Relaxed point defects in MgZn3TeS3 (Cm)

Each is one defect in a periodic cell, named by the atoms that it adds and removes. Nearby atoms may have rearranged, and its site needn't be the most stable one. Unless it was free, the lattice is the bulk crystal's, which may come from another functional.

Te in place of one Zn atom (Mg6S18Te7Zn17, charge +2), loosely relaxed in r2SCAN+rVV10:
48
Lattice="3.9415 -7.9915 5.571 -3.9415 -7.9915 -5.571 7.966 3.9958 -5.6282" pbc="T T T"
Zn 2.023 -5.917 -8.401
Zn 5.956 -6.151 -8.207
Te 5.981 -1.605 -8.134
S 0.063 -6.077 -7.081
S 3.967 -5.976 -7.04
S 3.71 -2.23 -6.925
Mg 3.814 -8.06 -5.754
Zn 0.276 -7.91 -5.7
Zn 4.061 -4.169 -5.572
Mg 7.766 -4.098 -5.623
Te 6.001 -0.078 -4.277
S 5.906 -12.036 -4.198
S 1.982 -8.006 -4.159
Te 6.049 -8.004 -4.211
Te -1.906 -7.869 -4.103
Te 1.98 -4.008 -4.098
S 5.876 -4.015 -4.136
Zn 5.797 -10.175 -2.846
Zn 2.198 -6.196 -2.756
Zn 1.983 -9.852 -2.747
Zn 9.992 -6.02 -2.713
Zn 6.02 -5.868 -2.746
Zn 5.955 -2.15 -2.719
Zn 2.024 -1.831 -2.691
Zn 9.94 -1.79 -2.747
S 0.05 -13.903 -1.45
S 3.948 -9.874 -1.462
S 8.003 -5.977 -1.484
S 7.966 -2.106 -1.491
S 0.009 -10.021 -1.448
S 4.083 -6.057 -1.423
S 0.063 -2.064 -1.367
S 3.978 -1.873 -1.388
S 0.312 -6.034 -1.286
Mg 3.872 -11.984 -0.293
Zn 0.069 -11.973 -0.186
Mg 7.654 -8.009 -0.161
Zn 8.07 -4.037 -0.15
Mg 11.628 -3.941 -0.231
Zn 4.133 -7.981 -0.091
Mg 3.786 -3.98 -0.148
Zn 0.202 -3.983 -0.009
S 1.962 -11.789 1.256
S 5.877 -8.011 1.449
Te 2.065 -7.927 1.433
Te 6.008 -3.991 1.38
S 1.967 -3.907 1.479
Zn 5.941 -6.136 2.804

Te in place of one Zn atom (Mg6S18Te7Zn17, charge +1, atomic moments summing to 0.6 μB), relaxed in r2SCAN+rVV10:
48
Lattice="3.9415 -7.9915 5.571 -3.9415 -7.9915 -5.571 7.966 3.9958 -5.6282" pbc="T T T"
Zn 2.026 -5.9 -8.352
Zn 5.976 -6.109 -8.308
Te 5.959 -1.377 -7.996
S 0.066 -6.106 -7.055
S 3.997 -5.97 -7.046
S 3.692 -2.178 -6.882
Mg 3.804 -8.044 -5.765
Zn 0.202 -7.991 -5.675
Mg 7.765 -4.081 -5.689
Zn 4.071 -4.149 -5.603
S 5.91 -12.04 -4.189
Te -1.909 -7.979 -4.17
S 1.979 -8.016 -4.168
Te 6.039 -8.011 -4.216
S 5.895 -4.022 -4.165
Te 6.028 -0.049 -4.238
Te 1.988 -4.028 -4.119
Zn 5.819 -10.179 -2.829
Zn 2.155 -6.205 -2.753
Zn 6.02 -5.87 -2.753
Zn 1.978 -9.851 -2.746
Zn 9.973 -6.003 -2.731
Zn 5.972 -2.161 -2.741
Zn 2.026 -1.85 -2.702
Zn 9.942 -1.81 -2.743
S 0.008 -10.043 -1.456
S 3.947 -9.898 -1.461
S 7.992 -5.95 -1.475
S 7.965 -2.105 -1.483
S 0.037 -13.929 -1.438
S 4.074 -6.076 -1.441
S 0.045 -2.07 -1.408
S 4.008 -1.933 -1.437
S 0.29 -5.975 -1.27
Mg 3.845 -12.012 -0.276
Zn 0.076 -11.988 -0.185
Mg 3.782 -4.003 -0.156
Mg 11.69 -3.981 -0.19
Zn 4.134 -7.997 -0.093
Mg 7.688 -7.984 -0.142
Zn 8.074 -4.025 -0.132
Zn 0.219 -3.941 0.004
S 1.947 -11.739 1.246
Te 2.053 -7.911 1.409
Te 6.004 -4.007 1.39
S 5.88 -8.008 1.453
S 1.983 -3.952 1.484
Zn 5.944 -6.147 2.84

Mg in place of one S atom (Mg7S17Te6Zn18, charge +2), loosely relaxed in r2SCAN+rVV10:
48
Lattice="3.9415 -7.9915 5.571 -3.9415 -7.9915 -5.571 7.966 3.9958 -5.6282" pbc="T T T"
Zn 2.07 -5.845 -8.473
Zn 5.914 -6.207 -8.362
Zn 5.969 -1.809 -8.304
S 0.078 -5.94 -7.16
S 3.978 -5.876 -7.105
S 4.066 -2.105 -6.995
Zn -0.307 -7.955 -6.287
Mg 3.948 -7.982 -5.983
Zn 4.091 -4.019 -5.646
Mg 7.667 -4.003 -5.543
Te -1.938 -7.979 -4.291
Te 6.069 -0.032 -4.264
S 6.008 -11.96 -4.25
Te 5.933 -7.986 -4.158
Te 2.128 -11.578 -4.077
Te 2.049 -4.346 -4.095
S 5.823 -4.03 -4.066
Zn 2.806 -9.251 -2.908
Mg 0.399 -8.079 -2.895
Zn 2.654 -6.603 -2.83
Zn 9.943 -6.154 -2.759
Zn 6.022 -2.129 -2.785
Zn 2.007 -2.021 -2.831
Zn 6.113 -10.195 -2.744
Zn 6.075 -5.84 -2.657
S 0.036 -13.842 -1.489
S 0.068 -2.149 -1.501
S 7.996 -2.099 -1.523
S 4.008 -2 -1.544
S -0.142 -9.961 -1.403
S -0.011 -6.083 -1.447
S 8.024 -5.926 -1.41
S 4.269 -9.945 -1.285
S 4.215 -6.048 -1.244
Mg 11.628 -4.008 -0.429
Mg 7.724 -8.006 -0.16
Zn 0.079 -11.959 -0.096
Mg 3.752 -12.02 -0.08
Zn 0.182 -4.052 -0.145
Zn 8.077 -3.986 -0.092
Mg 3.851 -3.934 -0.068
Zn 4.254 -8.005 0.033
S 1.854 -11.989 1.435
Te 2.07 -8.03 1.387
S 1.935 -4.016 1.394
S 5.985 -7.97 1.548
Zn 5.929 -5.927 2.748
Zn 1.995 -5.868 2.789

Mg in place of one S atom (Mg7S17Te6Zn18, charge +4), loosely relaxed in r2SCAN+rVV10:
48
Lattice="3.9415 -7.9915 5.571 -3.9415 -7.9915 -5.571 7.966 3.9958 -5.6282" pbc="T T T"
Zn 5.119 -1.86 -8.656
Zn 2.026 -5.875 -8.238
Zn 5.996 -6.229 -8.113
S 3.998 -5.958 -6.954
S 0.02 -6.061 -6.862
S 3.806 -2.085 -6.888
Zn 0.085 -8.183 -5.839
Mg 3.804 -8.049 -5.713
Zn 4.106 -4.059 -5.66
Mg 7.728 -4.494 -5.333
Zn 8.131 0.51 -5.237
Te 6.066 -7.94 -4.167
Mg 0.019 -5.989 -4.209
S 5.945 -12.016 -4.061
S 1.867 -7.894 -4.123
Te 1.934 -3.965 -4.131
S 5.807 -3.998 -4.076
Te 5.976 -0.05 -4.118
Te -1.884 -8.038 -4.012
Zn 2.844 -6.126 -3.026
Zn 5.866 -10.119 -2.752
Zn 1.981 -9.778 -2.706
Zn 9.999 -6.136 -2.688
Zn 6.068 -2.178 -2.665
Zn 6.111 -5.819 -2.641
Zn 9.912 -1.876 -2.642
Zn 2.001 -1.811 -2.634
S 3.967 -9.691 -1.486
S 4.006 -2.056 -1.464
S 0.029 -13.948 -1.362
S 0.07 -10.116 -1.392
S 8.067 -5.923 -1.413
S 0.062 -2.059 -1.352
S 7.98 -2.118 -1.371
S 4.199 -6.006 -1.289
Mg 3.66 -11.755 -0.439
Zn 0.16 -12.047 -0.081
Mg 7.712 -7.935 -0.116
Mg 11.66 -3.985 -0.141
Zn 4.19 -7.946 0.027
Mg 3.814 -3.976 0.006
Zn 8.13 -4.033 -0.03
S 2.053 -12.068 1.478
Te 2.08 -7.962 1.466
S 5.942 -7.985 1.534
Te 6.069 -3.969 1.505
S 1.987 -3.997 1.59
Zn 5.897 -6.13 2.911

Mg in place of one S atom (Mg7S17Te6Zn18, charge -2), loosely relaxed in r2SCAN+rVV10:
48
Lattice="3.9415 -7.9915 5.571 -3.9415 -7.9915 -5.571 7.966 3.9958 -5.6282" pbc="T T T"
Zn 5.752 -6.12 -8.283
Zn 1.898 -5.735 -8.28
Zn 6.029 -1.845 -8.324
S -0.114 -5.956 -7.09
S 3.848 -5.953 -6.979
S 4.088 -2.076 -6.991
Zn 0.605 -7.9 -5.884
Mg 7.746 -3.919 -5.866
Mg 3.282 -8.095 -5.6
Zn 4.04 -4.036 -5.614
Te 5.996 -7.912 -4.297
S 5.905 -11.907 -4.192
Te -1.837 -7.981 -4.218
S 5.932 -3.974 -4.203
Te 1.945 -11.788 -4.056
Te 5.929 0.08 -4.122
Te 2.041 -4.367 -4.021
Mg 0.947 -8.986 -3.485
Zn 3.455 -9.098 -3.206
Zn 6.143 -10.052 -2.767
Zn 9.878 -6.105 -2.758
Zn 6.004 -5.816 -2.76
Zn 1.936 -2.056 -2.809
Zn 9.843 -1.827 -2.781
Zn 5.877 -2.158 -2.749
Zn 2.027 -6.857 -2.433
S -0.203 -10.018 -1.473
S 7.891 -2.051 -1.504
S 3.873 -2.01 -1.532
S -0.061 -13.884 -1.437
S 4.13 -6.068 -1.351
S 7.944 -5.885 -1.415
S -0.037 -2.013 -1.448
S -0.093 -5.752 -1.318
S 4.367 -9.955 -1.209
Mg 7.691 -7.982 -0.165
Mg 3.733 -4.003 -0.151
Mg 11.71 -3.959 -0.193
Mg 3.819 -12.018 -0.059
Zn 0.137 -11.911 -0.14
Zn 7.949 -3.892 -0.057
Zn 4.205 -7.963 -0.013
Zn 0.019 -3.882 -0.016
S 1.887 -11.958 1.436
Te 2.005 -7.979 1.365
S 1.854 -3.954 1.441
S 5.928 -8.03 1.517
Zn 5.808 -6.069 2.779

Mg in place of one S atom (Mg7S17Te6Zn18, charge -4), loosely relaxed in r2SCAN+rVV10:
48
Lattice="3.9415 -7.9915 5.571 -3.9415 -7.9915 -5.571 7.966 3.9958 -5.6282" pbc="T T T"
Zn 2.001 -5.9 -8.339
Zn 6.014 -5.774 -8.11
Zn 5.879 -2.131 -7.519
S -0.001 -6.035 -7.086
S 3.896 -5.905 -6.983
S 3.563 -2.119 -6.843
Zn 5.11 -4.006 -6.133
Mg 3.869 -8 -5.815
Zn 0.096 -7.995 -5.704
S 1.987 -8.144 -4.398
Te 6.106 -7.937 -4.259
S 5.879 -12.011 -4.189
Te -1.965 -7.805 -4.17
Te 6.16 -0.055 -4.183
Te 2.074 -4.223 -4.068
S 6.032 -3.986 -3.948
Zn 5.856 -10.091 -2.828
Zn 1.908 -9.864 -2.838
Zn 1.943 -1.947 -2.832
Zn 6.024 -5.829 -2.653
Zn 9.994 -1.8 -2.668
Zn 5.892 -2.153 -2.625
Zn 1.738 -6.648 -2.335
Mg -0.134 -4.583 -2.332
S -0.078 -1.974 -1.591
S 3.901 -9.875 -1.549
S 4.074 -6.128 -1.475
S 0.07 -13.951 -1.372
S 0.12 -9.991 -1.377
S 8.053 -5.986 -1.446
S 7.999 -2.119 -1.414
S 3.868 -1.959 -1.422
Mg -0.165 -7.518 -0.704
Mg 3.927 -11.913 -0.216
Mg 7.843 -8.048 -0.157
Mg 3.372 -4.113 -0.233
Mg 11.699 -4.059 -0.191
Zn 0.259 -11.936 -0.14
Zn 4.089 -7.974 -0.106
Zn 8.018 -4.063 -0.107
Zn 0.615 -4.467 0.129
S 2.059 -11.777 1.271
Te 1.897 -7.76 1.275
Te 5.837 -4.05 1.259
S 5.91 -8.018 1.392
S 2.085 -3.786 1.88
Zn 1.918 -9.927 2.669
Zn 5.894 -6.145 2.787

Mg in place of one S atom (Mg7S17Te6Zn18, charge +1, atomic moments summing to 0.4 μB), relaxed in r2SCAN+rVV10:
48
Lattice="3.9415 -7.9915 5.571 -3.9415 -7.9915 -5.571 7.966 3.9958 -5.6282" pbc="T T T"
Zn 2.038 -5.805 -8.463
Zn 5.865 -6.175 -8.377
Zn 5.953 -1.89 -8.386
S 0.073 -5.968 -7.144
S 3.944 -5.918 -7.101
S 4.063 -2.105 -7.036
Zn 0.329 -7.967 -5.992
Mg 3.43 -7.978 -5.846
Zn 4.064 -4.045 -5.69
Mg 7.671 -4.002 -5.605
Te -1.886 -8.009 -4.371
S 6.009 -11.947 -4.285
Te 5.786 -7.982 -4.25
Te 6.062 -0.027 -4.266
Te 2.068 -4.347 -4.058
S 5.826 -4.054 -4.12
Te 2.167 -11.558 -4.014
Mg 0.481 -8.121 -3.013
Zn 6.105 -10.151 -2.792
Zn 2.901 -9.209 -2.818
Zn 9.929 -6.17 -2.791
Zn 5.99 -2.171 -2.803
Zn 2.031 -1.996 -2.792
Zn 9.906 -1.822 -2.816
Zn 2.671 -6.594 -2.721
Zn 6.066 -5.88 -2.707
S 0.013 -13.844 -1.509
S -0.02 -6.094 -1.505
S 0.046 -2.155 -1.523
S 4.012 -1.986 -1.541
S 7.948 -2.042 -1.517
S -0.165 -9.961 -1.436
S 8.014 -5.92 -1.434
S 4.34 -9.962 -1.209
S 4.273 -6.02 -1.186
Mg 7.737 -8.009 -0.178
Zn 0.16 -4.076 -0.173
Mg 3.765 -12.06 -0.064
Zn 0.007 -11.953 -0.123
Zn 8.058 -3.941 -0.129
Mg 3.892 -3.887 -0.039
Zn 4.264 -7.995 0.075
S 1.806 -12.006 1.401
Te 2.055 -8.003 1.396
S 1.923 -4.001 1.367
S 6.013 -7.973 1.555
Zn 5.953 -5.962 2.79
Mg 3.703 -8.005 5.195

Mg in place of one S atom (Mg7S17Te6Zn18, charge +3, atomic moments summing to 0.3 μB), loosely relaxed in r2SCAN+rVV10:
48
Lattice="3.9415 -7.9915 5.571 -3.9415 -7.9915 -5.571 7.966 3.9958 -5.6282" pbc="T T T"
Zn 5.204 -1.892 -8.519
Zn 2.016 -5.884 -8.325
Zn 6.001 -6.18 -8.182
S 0.049 -6.054 -6.996
S 3.979 -5.969 -7.007
S 3.743 -2.127 -6.868
Mg 3.772 -8.056 -5.755
Zn 0.147 -7.99 -5.773
Mg 7.714 -3.943 -5.751
Zn 4.098 -4.109 -5.643
Zn 8.127 0.486 -5.357
Te 5.997 -7.983 -4.159
S 5.885 -3.992 -4.16
Te 5.99 -0.073 -4.196
S 5.945 -12.003 -4.122
Te -1.927 -8.014 -4.107
S 1.897 -7.968 -4.063
Te 1.965 -4.09 -4.013
Mg 0.097 -6.151 -3.184
Zn 3 -6.263 -3.021
Zn 9.962 -6.103 -2.752
Zn 5.795 -10.159 -2.734
Zn 6.189 -5.813 -2.738
Zn 6.015 -2.184 -2.696
Zn 9.927 -1.868 -2.699
Zn 1.958 -9.872 -2.622
Zn 2.06 -1.827 -2.631
S 0.036 -13.878 -1.406
S 3.933 -9.868 -1.375
S 8.074 -5.917 -1.42
S 7.967 -2.11 -1.43
S 0.05 -2.015 -1.42
S 4.032 -1.949 -1.4
S 0.008 -10.034 -1.337
S 4.31 -6.03 -1.276
Mg 3.721 -11.96 -0.22
Mg 11.639 -3.929 -0.216
Mg 7.682 -7.944 -0.14
Mg 3.807 -3.961 -0.053
Zn 8.108 -4.004 -0.059
Zn 0.123 -11.991 -0.05
Zn 4.151 -8.005 0.012
Te 1.999 -7.943 1.392
S 1.968 -12.062 1.54
S 5.915 -8.022 1.512
S 1.971 -3.974 1.53
Te 6.041 -3.969 1.463
Zn 5.925 -6.135 2.863

Mg in place of one S atom (Mg7S17Te6Zn18, charge -1, atomic moments summing to 0.5 μB), relaxed in r2SCAN+rVV10:
48
Lattice="3.9415 -7.9915 5.571 -3.9415 -7.9915 -5.571 7.966 3.9958 -5.6282" pbc="T T T"
Zn 5.774 -6.131 -8.296
Zn 1.938 -5.769 -8.333
S -0.074 -5.961 -7.126
S 3.87 -5.958 -7.001
S 4.104 -2.097 -7.012
Zn 0.603 -7.914 -5.936
Mg 7.692 -3.976 -5.759
Mg 3.27 -8.065 -5.648
Zn 4.037 -4.049 -5.639
Te 5.882 -7.959 -4.273
S 5.942 -11.94 -4.227
Te -1.8 -7.998 -4.245
S 5.873 -4.012 -4.161
Te 5.962 0.037 -4.172
Te 2.004 -4.339 -4.064
Te 2.032 -11.672 -4.018
Mg 0.886 -8.982 -3.518
Zn 3.353 -8.784 -2.956
Zn 6.142 -10.116 -2.773
Zn 9.862 -6.125 -2.759
Zn 5.884 -2.159 -2.751
Zn 1.942 -2.042 -2.795
Zn 9.842 -1.829 -2.779
Zn -1.919 -5.868 -2.718
Zn 5.966 -5.85 -2.729
Zn 2.045 -6.644 -2.478
S -0.196 -10.007 -1.454
S -0.035 -2.075 -1.464
S 3.885 -2.004 -1.536
S 7.892 -2.049 -1.498
S -0.055 -13.883 -1.449
S -0.029 -5.883 -1.351
S 7.924 -5.908 -1.413
S 4.115 -6.035 -1.286
S 4.37 -9.934 -1.213
Mg 7.691 -8.01 -0.161
Mg 11.739 -3.993 -0.241
Mg 3.755 -12.02 -0.095
Zn 0.068 -11.931 -0.136
Zn 0.073 -3.961 -0.054
Mg 3.799 -3.952 -0.092
Zn 7.985 -3.914 -0.09
Zn 4.207 -7.953 0.042
S 1.837 -11.978 1.431
Te 1.999 -7.991 1.386
S 1.879 -3.967 1.435
S 5.941 -8.003 1.54
Zn 5.83 -6.016 2.783

Mg in place of one S atom (Mg7S17Te6Zn18, charge -3, atomic moments summing to 0.4 μB), loosely relaxed in r2SCAN+rVV10:
48
Lattice="3.9415 -7.9915 5.571 -3.9415 -7.9915 -5.571 7.966 3.9958 -5.6282" pbc="T T T"
Zn 2.014 -5.841 -8.322
Zn 6.046 -5.922 -8.194
Zn 5.875 -2.287 -7.579
S 0.021 -6.035 -7.057
S 3.986 -5.848 -7.021
S 3.595 -2.011 -6.92
Zn 4.701 -3.888 -5.916
Mg 3.885 -7.968 -5.849
Zn 0.115 -8.011 -5.713
S 2.011 -8.159 -4.419
Te 6.081 -7.937 -4.261
S 5.882 -11.976 -4.185
Te -1.963 -7.894 -4.176
Te 6.136 0.003 -4.175
Te 2.116 -4.187 -4.121
S 6.091 -3.952 -4.073
Zn 5.778 -10.077 -2.82
Zn 1.864 -9.835 -2.796
Zn 1.957 -1.932 -2.833
Zn 6.036 -5.805 -2.721
Zn 5.919 -2.141 -2.674
Zn 10.024 -1.869 -2.644
Zn 1.786 -6.696 -2.415
Mg -0.05 -4.683 -2.296
S -0.056 -2.027 -1.587
S 3.862 -9.881 -1.506
S 4.089 -6.113 -1.519
S 8.041 -5.925 -1.468
S 7.996 -2.098 -1.441
S 3.898 -1.977 -1.449
S 0.092 -13.957 -1.344
S 0.057 -9.94 -1.327
Mg -0.126 -7.42 -0.65
Mg 3.872 -11.929 -0.175
Mg 3.45 -4.118 -0.24
Mg 11.692 -4.087 -0.202
Zn 0.245 -11.931 -0.113
Mg 7.805 -7.955 -0.132
Zn 4.104 -7.948 -0.116
Zn 8.017 -4.014 -0.099
Zn 0.562 -4.497 0.173
Te 1.926 -7.798 1.283
Te 5.856 -4.027 1.299
S 2.029 -11.901 1.376
S 5.901 -7.998 1.406
S 2.111 -3.885 1.828
Zn 1.939 -9.974 2.677
Zn 5.916 -6.131 2.81

Mg in place of one Te atom (Mg7S18Te5Zn18, charge +2), loosely relaxed in r2SCAN+rVV10:
48
Lattice="3.9415 -7.9915 5.571 -3.9415 -7.9915 -5.571 7.966 3.9958 -5.6282" pbc="T T T"
Zn 5.813 -6.261 -8.366
Zn 2.015 -5.845 -8.384
Zn 5.805 -1.736 -8.372
S 0.015 -6.033 -7.072
S 3.978 -5.899 -7.051
S 3.97 -2.096 -7.06
Zn 0.183 -7.972 -5.931
Mg 3.75 -7.985 -5.763
Zn 4.137 -3.992 -5.665
Mg 7.75 -3.994 -5.584
Mg -3.721 -7.99 -5.416
S 6.078 -11.985 -4.199
S 1.806 -7.989 -4.151
Te 5.958 -7.948 -4.197
Te 2.021 -3.988 -4.197
Te 6.022 -0.032 -4.209
S 5.868 -4.004 -4.105
Mg -0.555 -7.99 -3.221
Zn 5.928 -10.139 -2.795
Zn 2.052 -9.916 -2.73
Zn 2.063 -6.072 -2.712
Zn 9.987 -6.103 -2.663
Zn 5.994 -5.843 -2.685
Zn 5.994 -2.146 -2.719
Zn 1.975 -1.853 -2.737
Zn 9.999 -1.908 -2.657
S -0.075 -9.932 -1.533
S -0.079 -6.052 -1.531
S 3.99 -9.911 -1.449
S 3.988 -6.069 -1.426
S 7.992 -5.926 -1.436
S 7.976 -2.056 -1.447
S 3.963 -1.953 -1.447
S 0.106 -13.944 -1.317
S 0.098 -2.033 -1.319
Mg 3.736 -11.979 -0.169
Mg 7.716 -7.997 -0.175
Zn 0.073 -11.977 -0.062
Zn 4.117 -7.994 -0.085
Zn 0.142 -3.996 -0.06
Mg 3.797 -4.008 -0.129
Zn 8.212 -3.99 -0.125
S 1.894 -11.932 1.426
S 5.893 -8.005 1.424
S 1.941 -4.062 1.448
Te 6.066 -3.999 1.354
Te 2.066 -7.996 1.46
Zn 5.892 -6.134 2.799

Mg in place of one Te atom (Mg7S18Te5Zn18, charge +4), loosely relaxed in r2SCAN+rVV10:
48
Lattice="3.9415 -7.9915 5.571 -3.9415 -7.9915 -5.571 7.966 3.9958 -5.6282" pbc="T T T"
Zn 1.991 -5.854 -8.449
Zn 5.856 -6.557 -8.076
Zn 5.864 -1.419 -8.052
S -0.003 -6.007 -7.114
S 3.954 -5.885 -7.087
S 3.966 -2.122 -7.088
Zn 0.469 -7.957 -6.159
Mg 3.789 -7.99 -5.82
Zn 4.128 -3.996 -5.663
Mg 7.69 -3.987 -5.494
Te 1.992 -3.968 -4.256
S 5.981 -11.979 -4.223
S 1.822 -7.977 -4.221
Te 5.928 -7.935 -4.19
Te 5.931 -0.051 -4.232
S 5.806 -4.004 -4.079
Mg -0.136 -7.981 -2.917
Zn 5.922 -10.136 -2.82
Zn 2.136 -9.963 -2.786
Zn 9.879 -6.133 -2.771
Zn 2.144 -5.991 -2.785
Zn 9.885 -1.873 -2.773
Zn 1.963 -1.846 -2.811
Zn 5.966 -5.829 -2.675
Zn 5.958 -2.151 -2.725
S 0.032 -13.88 -1.473
S -0.077 -9.906 -1.531
S 3.999 -9.902 -1.472
S -0.063 -6.066 -1.521
S 7.96 -5.938 -1.461
S 0.023 -2.109 -1.473
S 7.939 -2.071 -1.474
S 3.905 -1.939 -1.474
S 3.973 -6.076 -1.433
Mg 11.406 -3.998 -0.514
Mg 3.736 -11.964 -0.216
Mg 7.641 -8.008 -0.214
Mg 3.763 -4.002 -0.184
Zn 4.096 -7.998 -0.12
Zn 8.095 -4.008 -0.134
Zn 0.063 -12.199 0.07
Zn 0.078 -3.79 0.067
Te 5.988 -4.011 1.323
S 1.916 -11.993 1.402
Te 2.05 -7.997 1.422
S 5.852 -8 1.393
S 1.924 -4.005 1.409
Zn 5.902 -6.149 2.745

Mg in place of one Te atom (Mg7S18Te5Zn18, charge -2), relaxed in r2SCAN+rVV10:
48
Lattice="3.9415 -7.9915 5.571 -3.9415 -7.9915 -5.571 7.966 3.9958 -5.6282" pbc="T T T"
Zn 4.995 -2.079 -9
Zn 2.068 -5.801 -8.377
S 0.099 -5.974 -7.129
S 3.991 -5.961 -7.041
S 3.807 -2.06 -6.913
Zn -0.819 -8.093 -6.195
Mg 7.803 -4.097 -5.767
Mg 3.573 -7.972 -5.714
Zn 4.079 -4.056 -5.7
Mg -3.378 -7.874 -5.305
S 6.132 -11.982 -4.263
Te 5.932 -8.032 -4.224
S 5.929 -4.06 -4.221
Te 6.045 -0.022 -4.248
Te 2.011 -4.066 -4.149
S 1.736 -8.003 -4.049
Mg -0.817 -7.576 -3.598
Zn -1.96 -9.77 -2.929
Zn 6.023 -5.887 -2.765
Zn 6.03 -2.193 -2.823
Zn 5.879 -10.208 -2.747
Zn 10.057 -6.064 -2.67
Zn 1.967 -1.907 -2.715
Zn 9.996 -1.743 -2.721
Zn 1.965 -9.857 -2.647
Zn 2.089 -6.191 -2.622
S 4.058 -2.072 -1.582
S 0.034 -6.089 -1.504
S 7.997 -5.912 -1.457
S 7.968 -2.032 -1.463
S 0.062 -13.927 -1.388
S 0.06 -10.17 -1.355
S 3.964 -9.93 -1.398
S 4.077 -6.072 -1.401
S 0.096 -2.015 -1.292
Zn 0.161 -4.1 -0.176
Mg 3.711 -12.015 -0.137
Mg 7.71 -7.959 -0.139
Mg 3.78 -3.984 -0.123
Zn 8.225 -3.971 -0.123
Zn 0.215 -12.031 0.007
Zn 4.111 -8.006 -0.048
Te 6.072 -3.943 1.345
S 1.913 -3.961 1.406
S 5.891 -7.983 1.469
Te 2.029 -7.927 1.471
S 1.978 -11.897 1.551
Zn 5.924 -6.067 2.853

Mg in place of one Te atom (Mg7S18Te5Zn18, charge -4), loosely relaxed in r2SCAN+rVV10:
48
Lattice="3.9415 -7.9915 5.571 -3.9415 -7.9915 -5.571 7.966 3.9958 -5.6282" pbc="T T T"
Zn 1.951 -5.812 -8.346
S 3.913 -5.938 -7.093
S 4.031 -2.155 -7.123
S 0.086 -5.961 -7.018
Mg 3.594 -7.998 -5.873
Zn 3.95 -4.068 -5.719
Mg 7.863 -4.024 -5.656
Mg -0.04 -4.085 -5.545
Zn -1.407 -7.791 -5.372
S 5.849 -12.004 -4.292
Te 5.952 -8.026 -4.34
S 5.911 -4.115 -4.259
Te 6.008 -0.063 -4.247
S 2.22 -7.995 -3.881
Te 2.115 -3.833 -3.921
Zn -2.517 -9.475 -3.779
Zn -2.577 -6.418 -3.776
Mg -0.147 -8.048 -3.234
Zn 6.033 -10.188 -2.827
Zn 9.873 -6.26 -2.772
Zn 5.96 -5.942 -2.805
Zn 5.927 -2.268 -2.834
Zn 9.932 -1.756 -2.847
Zn 2.221 -6.049 -2.614
Zn 2.294 -9.882 -2.535
Zn 2.082 -1.093 -1.812
S 7.952 -2.096 -1.561
S -0.05 -13.833 -1.514
S 0.191 -9.922 -1.484
S 0.118 -6.127 -1.506
S 7.899 -6.01 -1.476
S -0.15 -2.151 -1.424
S 4.231 -1.993 -1.383
S 4.226 -9.978 -1.289
S 4.162 -6.087 -1.301
Zn 0.13 -11.911 -0.203
Mg 7.705 -8.133 -0.189
Zn 0.083 -4.127 -0.216
Zn 8.003 -4.012 -0.178
Mg 3.779 -3.946 -0.15
Mg 11.86 -3.998 -0.09
Zn 4.223 -8.03 0.036
S 1.862 -11.952 1.327
S 1.854 -4.046 1.267
Te 5.991 -3.927 1.439
Te 2.095 -8.02 1.498
S 5.982 -7.974 1.536
Zn 5.986 -6.079 2.934

Mg in place of one Te atom (Mg7S18Te5Zn18, charge +3, atomic moments summing to 0.3 μB), relaxed in r2SCAN+rVV10:
48
Lattice="3.9415 -7.9915 5.571 -3.9415 -7.9915 -5.571 7.966 3.9958 -5.6282" pbc="T T T"
Zn 1.984 -5.857 -8.41
Zn 5.85 -6.425 -8.203
Zn 5.848 -1.551 -8.203
S -0.007 -6.035 -7.085
S 3.961 -5.884 -7.084
S 3.965 -2.111 -7.088
Zn 0.304 -7.97 -5.986
Mg 3.752 -7.979 -5.806
Zn 4.131 -3.993 -5.671
Mg 7.718 -3.987 -5.558
S 5.979 -11.989 -4.212
S 1.83 -7.985 -4.168
Te 5.938 -7.946 -4.218
Te 2.008 -3.988 -4.23
Te 5.963 -0.039 -4.228
S 5.838 -3.997 -4.107
Mg -0.406 -7.983 -3.114
Zn 5.922 -10.134 -2.819
Zn 2.094 -9.928 -2.757
Zn 1.971 -1.853 -2.793
Zn 9.912 -6.123 -2.748
Zn 2.094 -6.046 -2.746
Zn 5.962 -5.837 -2.707
Zn 5.963 -2.145 -2.729
Zn 9.906 -1.876 -2.745
S -0.065 -9.913 -1.538
S 3.999 -9.905 -1.465
S -0.067 -6.055 -1.532
S 7.958 -5.934 -1.474
S 7.941 -2.062 -1.468
S 3.926 -1.938 -1.464
S 0.038 -13.896 -1.426
S 3.979 -6.07 -1.437
S 0.042 -2.09 -1.433
Mg 11.643 -4 -0.302
Mg 3.743 -11.973 -0.204
Mg 7.676 -8.001 -0.212
Mg 3.775 -4.002 -0.169
Zn 4.113 -7.993 -0.112
Zn 8.112 -4.006 -0.148
Zn 0.057 -12.049 -0.036
Zn 0.09 -3.921 -0.023
Te 6.014 -4.006 1.345
S 1.893 -11.96 1.385
Te 2.05 -7.994 1.421
S 5.876 -8.001 1.4
S 1.917 -4.024 1.405
Zn 5.892 -6.147 2.771
